Relaxed structures from a DFT study of the reaction In (adatom) + Ge (top layer) → In (top layer) + Ge (adatom) (an adatom's exchange into the top layer) on clean Si(001)-2×1, with its top layer of Ge

They can include metastable forms and reference structures, such as a clean host or a free molecule. Learned potentials proposed many of the starting structures, and made any amorphous part.

A slab (Ge16H32InSi96, net moment 1 μB), relaxed in r2SCAN+rVV10 with the first 64 atoms held:
145
Lattice="15.3748 0 0 0 15.3748 0 0 0 25" pbc="T T F"
H 1.922 0.789 6
H 5.766 0.789 6
H 9.609 0.789 6
H 13.453 0.789 6
H 1.922 3.055 6
H 5.766 3.055 6
H 9.609 3.055 6
H 13.453 3.055 6
H 1.922 4.633 6
H 5.766 4.633 6
H 9.609 4.633 6
H 13.453 4.633 6
H 1.922 6.899 6
H 5.766 6.899 6
H 9.609 6.899 6
H 13.453 6.899 6
H 1.922 8.476 6
H 5.766 8.476 6
H 9.609 8.476 6
H 13.453 8.476 6
H 1.922 10.742 6
H 5.766 10.742 6
H 9.609 10.742 6
H 13.453 10.742 6
H 1.922 12.32 6
H 5.766 12.32 6
H 9.609 12.32 6
H 13.453 12.32 6
H 1.922 14.586 6
H 5.766 14.586 6
H 9.609 14.586 6
H 13.453 14.586 6
Si 1.922 1.922 6.968
Si 5.766 1.922 6.968
Si 9.609 1.922 6.968
Si 13.453 1.922 6.968
Si 1.922 5.766 6.968
Si 5.766 5.766 6.968
Si 9.609 5.766 6.968
Si 13.453 5.766 6.968
Si 1.922 9.609 6.968
Si 5.766 9.609 6.968
Si 9.609 9.609 6.968
Si 13.453 9.609 6.968
Si 1.922 13.453 6.968
Si 5.766 13.453 6.968
Si 9.609 13.453 6.968
Si 13.453 13.453 6.968
Si 0 1.922 8.327
Si 3.844 1.922 8.327
Si 7.687 1.922 8.327
Si 11.531 1.922 8.327
Si 0 5.766 8.327
Si 3.844 5.766 8.327
Si 7.687 5.766 8.327
Si 11.531 5.766 8.327
Si 0 9.609 8.327
Si 3.844 9.609 8.327
Si 7.687 9.609 8.327
Si 11.531 9.609 8.327
Si 0 13.453 8.327
Si 3.844 13.453 8.327
Si 7.687 13.453 8.327
Si 11.531 13.453 8.327
Si 3.894 -0.001 9.684
Si 15.36 0.001 9.683
Si 3.857 3.843 9.685
Si 7.642 3.845 9.689
Si 11.543 3.843 9.684
Si 15.32 3.845 9.686
Si 3.895 7.685 9.683
Si 7.675 7.686 9.685
Si 11.58 7.685 9.685
Si 15.363 7.685 9.682
Si 3.857 11.533 9.68
Si 7.641 11.532 9.684
Si 11.549 11.535 9.679
Si 15.327 11.533 9.68
Si 7.673 15.372 9.685
Si 11.579 15.373 9.686
Si 1.943 0.002 10.963
Si 1.896 3.845 10.964
Si 9.593 3.85 10.974
Si 1.946 7.686 10.962
Si 9.632 7.674 10.967
Si 1.9 11.531 10.962
Si 9.595 11.526 10.96
Si 9.628 15.371 10.971
Si 5.789 0 11.12
Si 13.476 0.008 11.118
Si 5.741 3.844 11.119
Si 13.422 3.85 11.124
Si 5.788 7.68 11.118
Si 13.479 7.683 11.113
Si 5.741 11.532 11.111
Si 13.432 11.537 11.11
Si 1.918 1.923 12.3
Si 9.605 1.92 12.3
Si 1.917 5.766 12.302
Si 9.589 5.768 12.326
Si 1.923 9.609 12.298
Si 9.612 9.604 12.279
Si 9.602 13.44 12.308
Si 1.918 13.454 12.296
Si 5.761 1.92 12.514
Si 13.445 1.928 12.518
Si 5.768 5.76 12.522
Si 13.437 5.772 12.527
Si 5.756 9.612 12.497
Si 13.464 9.611 12.492
Si 5.752 13.449 12.515
Si 13.457 13.46 12.507
Si 7.77 9.656 13.722
Si 3.766 1.796 13.792
Si 11.447 1.814 13.795
Si 0.068 2.052 13.792
Si 7.755 2.051 13.791
Si 0.065 5.638 13.793
Si 7.763 5.643 13.797
Si 3.769 5.897 13.791
Si 11.44 5.908 13.819
Si 3.772 9.48 13.789
Si 11.473 9.466 13.752
Si 0.073 9.735 13.784
Si 0.072 13.325 13.79
Si 7.744 13.352 13.802
Si 3.761 13.584 13.794
Si 11.464 13.605 13.786
Ge 10.66 11.526 14.547
Ge 0.931 0.002 14.601
Ge 8.624 0.016 14.62
Ge 2.905 3.848 14.602
Ge 10.562 3.858 14.617
Ge 0.932 7.686 14.604
Ge 2.904 11.528 14.598
Ge 8.349 7.665 14.895
Ge 8.26 11.478 15.272
Ge 3.313 0.004 15.406
Ge 11.009 0.014 15.41
Ge 0.522 3.845 15.405
Ge 8.182 3.842 15.401
Ge 3.318 7.689 15.405
Ge 10.948 7.728 15.374
Ge 0.521 11.527 15.4
In 8.838 9.191 17.165

A slab (Ge16H32InSi96, net moment 1 μB), relaxed in r2SCAN+rVV10 with the first 64 atoms held:
145
Lattice="15.3748 0 0 0 15.3748 0 0 0 25" pbc="T T F"
H 1.922 0.789 6
H 5.766 0.789 6
H 9.609 0.789 6
H 13.453 0.789 6
H 1.922 3.055 6
H 5.766 3.055 6
H 9.609 3.055 6
H 13.453 3.055 6
H 1.922 4.633 6
H 5.766 4.633 6
H 9.609 4.633 6
H 13.453 4.633 6
H 1.922 6.899 6
H 5.766 6.899 6
H 9.609 6.899 6
H 13.453 6.899 6
H 1.922 8.476 6
H 5.766 8.476 6
H 9.609 8.476 6
H 13.453 8.476 6
H 1.922 10.742 6
H 5.766 10.742 6
H 9.609 10.742 6
H 13.453 10.742 6
H 1.922 12.32 6
H 5.766 12.32 6
H 9.609 12.32 6
H 13.453 12.32 6
H 1.922 14.586 6
H 5.766 14.586 6
H 9.609 14.586 6
H 13.453 14.586 6
Si 1.922 1.922 6.968
Si 5.766 1.922 6.968
Si 9.609 1.922 6.968
Si 13.453 1.922 6.968
Si 1.922 5.766 6.968
Si 5.766 5.766 6.968
Si 9.609 5.766 6.968
Si 13.453 5.766 6.968
Si 1.922 9.609 6.968
Si 5.766 9.609 6.968
Si 9.609 9.609 6.968
Si 13.453 9.609 6.968
Si 1.922 13.453 6.968
Si 5.766 13.453 6.968
Si 9.609 13.453 6.968
Si 13.453 13.453 6.968
Si 0 1.922 8.327
Si 3.844 1.922 8.327
Si 7.687 1.922 8.327
Si 11.531 1.922 8.327
Si 0 5.766 8.327
Si 3.844 5.766 8.327
Si 7.687 5.766 8.327
Si 11.531 5.766 8.327
Si 0 9.609 8.327
Si 3.844 9.609 8.327
Si 7.687 9.609 8.327
Si 11.531 9.609 8.327
Si 0 13.453 8.327
Si 3.844 13.453 8.327
Si 7.687 13.453 8.327
Si 11.531 13.453 8.327
Si 3.892 0.002 9.68
Si 7.67 0.004 9.679
Si 11.577 0 9.684
Si 15.362 0.002 9.68
Si 3.858 3.845 9.683
Si 7.64 3.842 9.687
Si 11.546 3.841 9.685
Si 15.325 3.843 9.684
Si 3.898 7.689 9.686
Si 7.675 7.687 9.684
Si 11.577 7.689 9.689
Si 15.362 7.687 9.684
Si 3.855 11.529 9.682
Si 7.639 11.529 9.685
Si 11.544 11.53 9.685
Si 15.323 11.529 9.683
Si 1.944 0 10.962
Si 1.9 3.845 10.962
Si 9.591 3.84 10.97
Si 1.947 7.688 10.964
Si 9.626 7.694 10.975
Si 1.898 11.53 10.963
Si 9.587 11.518 10.967
Si 9.623 15.37 10.96
Si 5.786 0.006 11.11
Si 13.478 0.001 11.111
Si 13.43 3.843 11.12
Si 5.742 3.852 11.118
Si 5.796 7.694 11.123
Si 13.478 7.687 11.119
Si 5.74 11.526 11.113
Si 13.431 11.524 11.117
Si 1.926 1.923 12.296
Si 9.617 1.909 12.308
Si 1.926 5.766 12.3
Si 9.613 5.763 12.3
Si 1.926 9.61 12.302
Si 9.629 9.612 12.326
Si 9.607 13.447 12.279
Si 1.921 13.453 12.298
Si 5.762 1.929 12.506
Si 13.466 1.918 12.514
Si 5.773 5.772 12.519
Si 13.457 5.764 12.514
Si 5.781 9.615 12.525
Si 13.451 9.603 12.521
Si 5.754 13.455 12.492
Si 13.463 13.455 12.497
Si 11.449 13.503 13.721
Si 3.772 1.797 13.79
Si 11.474 1.824 13.801
Si 0.083 2.049 13.793
Si 7.754 2.071 13.786
Si 0.077 5.636 13.793
Si 7.772 5.656 13.795
Si 3.776 5.9 13.793
Si 11.463 5.897 13.79
Si 3.778 9.485 13.792
Si 11.456 9.488 13.797
Si 0.074 9.737 13.791
Si 7.777 9.749 13.818
Si 0.071 13.32 13.79
Si 7.744 13.309 13.752
Si 3.771 13.582 13.786
Ge 8.558 15.368 14.549
Ge 2.913 3.849 14.602
Ge 10.593 3.862 14.619
Ge 0.938 7.688 14.602
Ge 8.656 7.7 14.617
Ge 2.911 11.533 14.604
Ge 0.939 15.369 14.598
Ge 10.87 11.511 14.894
Ge 10.961 15.324 15.273
Ge 3.322 0.001 15.401
Ge 0.531 3.844 15.406
Ge 8.209 3.856 15.409
Ge 3.321 7.692 15.405
Ge 11.036 7.688 15.401
Ge 0.525 11.529 15.405
Ge 8.269 11.569 15.371
In 10.367 13.039 17.163

A slab (Ge16H32InSi96, net moment 1 μB), relaxed in r2SCAN+rVV10 with the first 64 atoms held:
145
Lattice="15.3748 0 0 0 15.3748 0 0 0 22.5" pbc="T T F"
H 1.922 0.789 6
H 5.766 0.789 6
H 9.609 0.789 6
H 13.453 0.789 6
H 1.922 3.055 6
H 5.766 3.055 6
H 9.609 3.055 6
H 13.453 3.055 6
H 1.922 4.633 6
H 5.766 4.633 6
H 9.609 4.633 6
H 13.453 4.633 6
H 1.922 6.899 6
H 5.766 6.899 6
H 9.609 6.899 6
H 13.453 6.899 6
H 1.922 8.476 6
H 5.766 8.476 6
H 9.609 8.476 6
H 13.453 8.476 6
H 1.922 10.742 6
H 5.766 10.742 6
H 9.609 10.742 6
H 13.453 10.742 6
H 1.922 12.32 6
H 5.766 12.32 6
H 9.609 12.32 6
H 13.453 12.32 6
H 1.922 14.586 6
H 5.766 14.586 6
H 9.609 14.586 6
H 13.453 14.586 6
Si 1.922 1.922 6.968
Si 5.766 1.922 6.968
Si 9.609 1.922 6.968
Si 13.453 1.922 6.968
Si 1.922 5.766 6.968
Si 5.766 5.766 6.968
Si 9.609 5.766 6.968
Si 13.453 5.766 6.968
Si 1.922 9.609 6.968
Si 5.766 9.609 6.968
Si 9.609 9.609 6.968
Si 13.453 9.609 6.968
Si 1.922 13.453 6.968
Si 5.766 13.453 6.968
Si 9.609 13.453 6.968
Si 13.453 13.453 6.968
Si 0 1.922 8.327
Si 3.844 1.922 8.327
Si 7.687 1.922 8.327
Si 11.531 1.922 8.327
Si 0 5.766 8.327
Si 3.844 5.766 8.327
Si 7.687 5.766 8.327
Si 11.531 5.766 8.327
Si 0 9.609 8.327
Si 3.844 9.609 8.327
Si 7.687 9.609 8.327
Si 11.531 9.609 8.327
Si 0 13.453 8.327
Si 3.844 13.453 8.327
Si 7.687 13.453 8.327
Si 11.531 13.453 8.327
Si 3.853 0.003 9.677
Si 7.653 0.003 9.679
Si 11.555 -0.001 9.688
Si 15.32 -0.001 9.692
Si 3.892 3.844 9.683
Si 7.675 3.844 9.684
Si 11.581 3.844 9.686
Si 15.358 3.844 9.689
Si 3.853 7.684 9.677
Si 7.653 7.685 9.679
Si 11.554 7.688 9.689
Si 15.32 7.689 9.691
Si 3.883 11.531 9.679
Si 7.677 11.531 9.677
Si 11.584 11.531 9.688
Si 15.344 11.531 9.683
Si 1.9 0 10.966
Si 1.945 3.843 10.967
Si 9.631 3.844 10.967
Si 1.9 7.686 10.965
Si 9.599 7.691 10.97
Si 1.928 11.531 10.952
Si 9.631 11.532 10.961
Si 9.6 15.372 10.969
Si 5.746 0.024 11.087
Si 5.788 3.844 11.114
Si 13.472 3.844 11.129
Si 5.747 7.664 11.087
Si 13.431 7.701 11.146
Si 5.784 11.532 11.096
Si 13.471 11.531 11.143
Si 13.43 15.361 11.145
Si 1.915 1.92 12.305
Si 9.607 1.921 12.302
Si 1.915 5.766 12.305
Si 9.607 5.766 12.303
Si 1.88 9.617 12.284
Si 9.609 9.616 12.296
Si 1.88 13.444 12.284
Si 9.609 13.447 12.296
Si 5.763 1.926 12.509
Si 13.441 1.92 12.528
Si 5.763 5.762 12.508
Si 13.441 5.768 12.528
Si 5.789 9.587 12.457
Si 5.788 13.476 12.456
Si 13.45 9.624 12.566
Si 13.448 13.439 12.564
Si 7.765 9.485 13.738
Si 3.783 9.648 13.692
Si 3.782 13.415 13.691
Si 7.764 13.578 13.738
Si 0.068 1.796 13.8
Si 7.753 1.795 13.788
Si 11.442 2.045 13.809
Si 3.772 2.061 13.792
Si 3.772 5.628 13.791
Si 11.443 5.643 13.81
Si 0.067 5.889 13.8
Si 7.752 5.891 13.789
Si 0.109 9.523 13.826
Si 11.423 9.765 13.831
Si 11.422 13.298 13.831
Si 0.107 13.538 13.826
Ge 2.874 0.036 14.609
Ge 0.932 3.843 14.605
Ge 8.612 3.843 14.606
Ge 2.875 7.653 14.608
Ge 10.563 7.698 14.606
Ge 10.561 15.365 14.606
Ge 8.354 11.531 14.853
Ge 0.672 11.531 15.044
Ge 3.276 11.532 15.12
Ge 3.318 3.845 15.406
Ge 10.991 3.844 15.417
Ge 0.505 7.69 15.403
Ge 8.17 7.707 15.369
Ge 0.505 15.371 15.403
Ge 8.168 15.355 15.371
Ge 10.905 11.532 15.49
In 5.871 11.533 16.012

A slab (Ge16H32InSi96, net moment 1 μB), relaxed in r2SCAN+rVV10 with the first 64 atoms held:
145
Lattice="15.3748 0 0 0 15.3748 0 0 0 22.5" pbc="T T F"
H 1.922 0.789 6
H 5.766 0.789 6
H 9.609 0.789 6
H 13.453 0.789 6
H 1.922 3.055 6
H 5.766 3.055 6
H 9.609 3.055 6
H 13.453 3.055 6
H 1.922 4.633 6
H 5.766 4.633 6
H 9.609 4.633 6
H 13.453 4.633 6
H 1.922 6.899 6
H 5.766 6.899 6
H 9.609 6.899 6
H 13.453 6.899 6
H 1.922 8.476 6
H 5.766 8.476 6
H 9.609 8.476 6
H 13.453 8.476 6
H 1.922 10.742 6
H 5.766 10.742 6
H 9.609 10.742 6
H 13.453 10.742 6
H 1.922 12.32 6
H 5.766 12.32 6
H 9.609 12.32 6
H 13.453 12.32 6
H 1.922 14.586 6
H 5.766 14.586 6
H 9.609 14.586 6
H 13.453 14.586 6
Si 1.922 1.922 6.968
Si 5.766 1.922 6.968
Si 9.609 1.922 6.968
Si 13.453 1.922 6.968
Si 1.922 5.766 6.968
Si 5.766 5.766 6.968
Si 9.609 5.766 6.968
Si 13.453 5.766 6.968
Si 1.922 9.609 6.968
Si 5.766 9.609 6.968
Si 9.609 9.609 6.968
Si 13.453 9.609 6.968
Si 1.922 13.453 6.968
Si 5.766 13.453 6.968
Si 9.609 13.453 6.968
Si 13.453 13.453 6.968
Si 0 1.922 8.327
Si 3.844 1.922 8.327
Si 7.687 1.922 8.327
Si 11.531 1.922 8.327
Si 0 5.766 8.327
Si 3.844 5.766 8.327
Si 7.687 5.766 8.327
Si 11.531 5.766 8.327
Si 0 9.609 8.327
Si 3.844 9.609 8.327
Si 7.687 9.609 8.327
Si 11.531 9.609 8.327
Si 0 13.453 8.327
Si 3.844 13.453 8.327
Si 7.687 13.453 8.327
Si 11.531 13.453 8.327
Si 3.85 0.005 9.679
Si 7.652 -0.001 9.693
Si 11.545 0 9.682
Si 15.321 0.004 9.681
Si 3.884 3.848 9.679
Si 7.674 3.845 9.683
Si 11.58 3.844 9.686
Si 15.349 3.84 9.692
Si 3.875 7.692 9.693
Si 7.653 7.692 9.697
Si 11.548 7.685 9.684
Si 15.34 7.682 9.676
Si 3.882 11.524 9.674
Si 7.671 11.529 9.681
Si 11.568 11.533 9.69
Si 15.362 11.526 9.675
Si 1.893 0.003 10.962
Si 1.938 3.844 10.965
Si 9.63 3.847 10.966
Si 1.912 7.689 10.963
Si 9.604 7.71 10.989
Si 1.94 11.527 10.961
Si 9.613 11.541 10.98
Si 9.604 15.358 10.986
Si 5.739 0.013 11.102
Si 13.462 3.823 11.14
Si 5.781 3.87 11.104
Si 5.764 7.711 11.143
Si 13.446 7.66 11.095
Si 5.775 11.507 11.093
Si 13.48 11.508 11.098
Si 13.426 15.371 11.114
Si 1.909 1.923 12.304
Si 9.645 1.915 12.296
Si 1.927 5.767 12.297
Si 9.621 5.77 12.314
Si 1.942 9.609 12.304
Si 9.634 9.638 12.334
Si 1.892 13.452 12.29
Si 9.589 13.453 12.341
Si 5.681 13.437 12.442
Si 13.418 1.897 12.55
Si 5.729 1.95 12.489
Si 5.771 5.78 12.525
Si 13.455 5.756 12.516
Si 13.483 9.57 12.475
Si 13.445 13.431 12.472
Si 5.82 9.635 12.565
Si 7.754 2.02 13.711
Si 7.641 13.535 13.693
Si 0.058 1.778 13.801
Si 11.407 1.993 13.85
Si 3.756 2.067 13.801
Si 11.468 5.642 13.814
Si 3.77 5.65 13.793
Si 0.079 5.885 13.788
Si 7.766 5.967 13.808
Si 0.083 9.461 13.779
Si 7.843 9.564 13.844
Si 11.53 9.732 13.783
Si 3.792 9.754 13.801
Si 3.734 13.325 13.775
Si 11.475 13.285 13.768
Si 0.045 13.564 13.775
Ge 2.899 0.007 14.594
Ge 0.927 3.83 14.604
Ge 8.706 3.973 14.648
Ge 2.916 7.705 14.603
Ge 10.604 7.706 14.615
Ge 0.914 11.518 14.589
Ge 8.111 0.068 14.991
Ge 10.937 15.275 14.982
In 8.889 11.723 15.096
Ge 11.072 3.838 15.445
Ge 3.31 3.859 15.411
Ge 0.532 7.679 15.403
Ge 8.234 7.741 15.443
Ge 3.293 11.544 15.406
Ge 0.514 15.351 15.399
Ge 11.564 11.494 15.465
Ge 9.457 14.269 16.646
